Relaxed crystal structures

HfTi2C2 (P-3m1), relaxed in r2SCAN:
{"group": "P-3m1", "cell": {"a": 3.177, "c": 7.5}, "sites": [["Hf", "1a", 0, 0, 0], ["C", "2d", "1/3", "2/3", 0.1897], ["Ti", "2d", "1/3", "2/3", 0.6739]]}

Sc2TiC2 (P-3m1), relaxed in r2SCAN:
{"group": "P-3m1", "cell": {"a": 3.218, "c": 8.062}, "sites": [["Ti", "1a", 0, 0, 0], ["C", "2d", "1/3", "2/3", 0.1559], ["Sc", "2d", "1/3", "2/3", 0.6958]]}

Sc6Ti10C15 (Im-3m), relaxed in r2SCAN:
{"group": "Im-3m", "cell": {"a": 8.888}, "sites": [["Sc", "12e", 0.2591, 0, 0], ["Ti", "8c", 0.25, 0.25, 0.25], ["Ti", "12d", 0.25, 0, 0.5], ["C", "6b", 0, 0.5, 0.5], ["C", "24h", 0, 0.255, 0.255]]}

Sc6Ti21C26 (Fm-3m), relaxed in r2SCAN:
{"group": "Fm-3m", "cell": {"a": 13.184}, "sites": [["Sc", "24e", 0.1734, 0, 0], ["Ti", "32f", 0.1673, 0.1673, 0.1673], ["Ti", "48i", 0.5, 0.1661, 0.1661], ["Ti", "4b", 0.5, 0.5, 0.5], ["C", "48h", 0, 0.1701, 0.1701], ["C", "24e", 0.3377, 0, 0], ["C", "32f", 0.3334, 0.3334, 0.3334]]}

Sc6Ti21C26 (Fm-3m), relaxed in PBEsol:
{"group": "Fm-3m", "cell": {"a": 13.071}, "sites": [["Sc", "24e", 0.1728, 0, 0], ["Ti", "32f", 0.1673, 0.1673, 0.1673], ["Ti", "48i", 0.5, 0.1659, 0.1659], ["Ti", "4b", 0.5, 0.5, 0.5], ["C", "48h", 0, 0.17, 0.17], ["C", "24e", 0.3376, 0, 0], ["C", "32f", 0.3335, 0.3335, 0.3335]]}

Y6Ti21C26 (Fm-3m), relaxed in r2SCAN:
{"group": "Fm-3m", "cell": {"a": 13.454}, "sites": [["Y", "24e", 0.1727, 0, 0], ["Ti", "32f", 0.1698, 0.1698, 0.1698], ["Ti", "48i", 0.5, 0.1657, 0.1657], ["Ti", "4b", 0.5, 0.5, 0.5], ["C", "48h", 0, 0.1753, 0.1753], ["C", "24e", 0.3408, 0, 0], ["C", "32f", 0.3329, 0.3329, 0.3329]]}

Mg2Ti6C7 (Fm-3m), relaxed in r2SCAN:
{"group": "Fm-3m", "cell": {"a": 8.753}, "sites": [["Mg", "8c", 0.25, 0.25, 0.25], ["Ti", "24e", 0.2567, 0, 0], ["C", "24d", 0, 0.25, 0.25], ["C", "4b", 0.5, 0.5, 0.5]]}

Sc6Ti20WC26 (Fm-3m), relaxed in r2SCAN:
{"group": "Fm-3m", "cell": {"a": 13.182}, "sites": [["Sc", "24e", 0.1737, 0, 0], ["Ti", "32f", 0.1674, 0.1674, 0.1674], ["Ti", "48i", 0.5, 0.1669, 0.1669], ["W", "4b", 0.5, 0.5, 0.5], ["C", "48h", 0, 0.1702, 0.1702], ["C", "24e", 0.3387, 0, 0], ["C", "32f", 0.3334, 0.3334, 0.3334]]}

Sc6Ti20WC26 (R-3m), relaxed in r2SCAN:
{"group": "R-3m", "cell": {"a": 9.312, "c": 22.916}, "sites": [["Sc", "18h", 0.1119, 0.8881, 0.3883], ["Ti", "18h", 0.1156, 0.8844, 0.0587], ["Ti", "6c", 0, 0, 0.1659], ["Ti", "18h", 0.7791, 0.2209, 0.0565], ["Ti", "18g", 0.3356, 0, 0.5], ["W", "3b", 0, 0, 0.5], ["C", "18h", 0.8896, 0.1104, 0.1111], ["C", "18f", 0.3189, 0, 0], ["C", "18h", 0.2206, 0.7794, 0.1143], ["C", "6c", 0, 0, 0.3277], ["C", "18h", 0.558, 0.442, 0.1128]]}

Sc6Ti21C26 (R-3m), relaxed in r2SCAN:
{"group": "R-3m", "cell": {"a": 9.33, "c": 22.941}, "sites": [["Sc", "18h", 0.1118, 0.8882, 0.3886], ["Ti", "18h", 0.117, 0.883, 0.0597], ["Ti", "6c", 0, 0, 0.1659], ["Ti", "18h", 0.7793, 0.2207, 0.0564], ["Ti", "18g", 0.3347, 0, 0.5], ["Ti", "3b", 0, 0, 0.5], ["C", "18h", 0.8898, 0.1102, 0.111], ["C", "18f", 0.3183, 0, 0], ["C", "18h", 0.2185, 0.7815, 0.1139], ["C", "6c", 0, 0, 0.3278], ["C", "18h", 0.5583, 0.4417, 0.1127]]}

Sc6Ti20WC26 (Imm2), relaxed in r2SCAN:
{"group": "Imm2", "cell": {"a": 13.178, "b": 9.325, "c": 9.307}, "sites": [["Sc", "4c", 0.1737, 0, 0], ["Sc", "4d", 0, 0.1737, 0.1732], ["Sc", "4d", 0, 0.1722, 0.8266], ["Ti", "4c", 0.1671, 0, 0.3345], ["Ti", "4c", 0.1672, 0, 0.6657], ["Ti", "8e", 0.168, 0.334, 0.0004], ["W", "2b", 0, 0.5, 0.8324], ["Ti", "2b", 0, 0.5, 0.1696], ["Ti", "4d", 0, 0.1674, 0.4998], ["Ti", "8e", 0.1665, 0.3334, 0.6659], ["Ti", "8e", 0.166, 0.3342, 0.3341], ["Ti", "2b", 0, 0.5, 0.4991], ["C", "2a", 0, 0, 0.3402], ["C", "2a", 0, 0, 0.6597], ["C", "4d", 0, 0.3417, -0.0022], ["C", "8e", 0.1701, 0.1703, 0.1699], ["C", "8e", 0.1701, 0.1702, 0.8302], ["C", "4c", 0.3379, 0, 0.0005], ["C", "4d", 0, 0.3378, 0.3375], ["C", "4d", 0, 0.339, 0.6649], ["C", "4c", 0.3335, 0, 0.6667], ["C", "4c", 0.3346, 0, 0.3333], ["C", "8e", 0.3335, 0.3332, 0.0002]]}
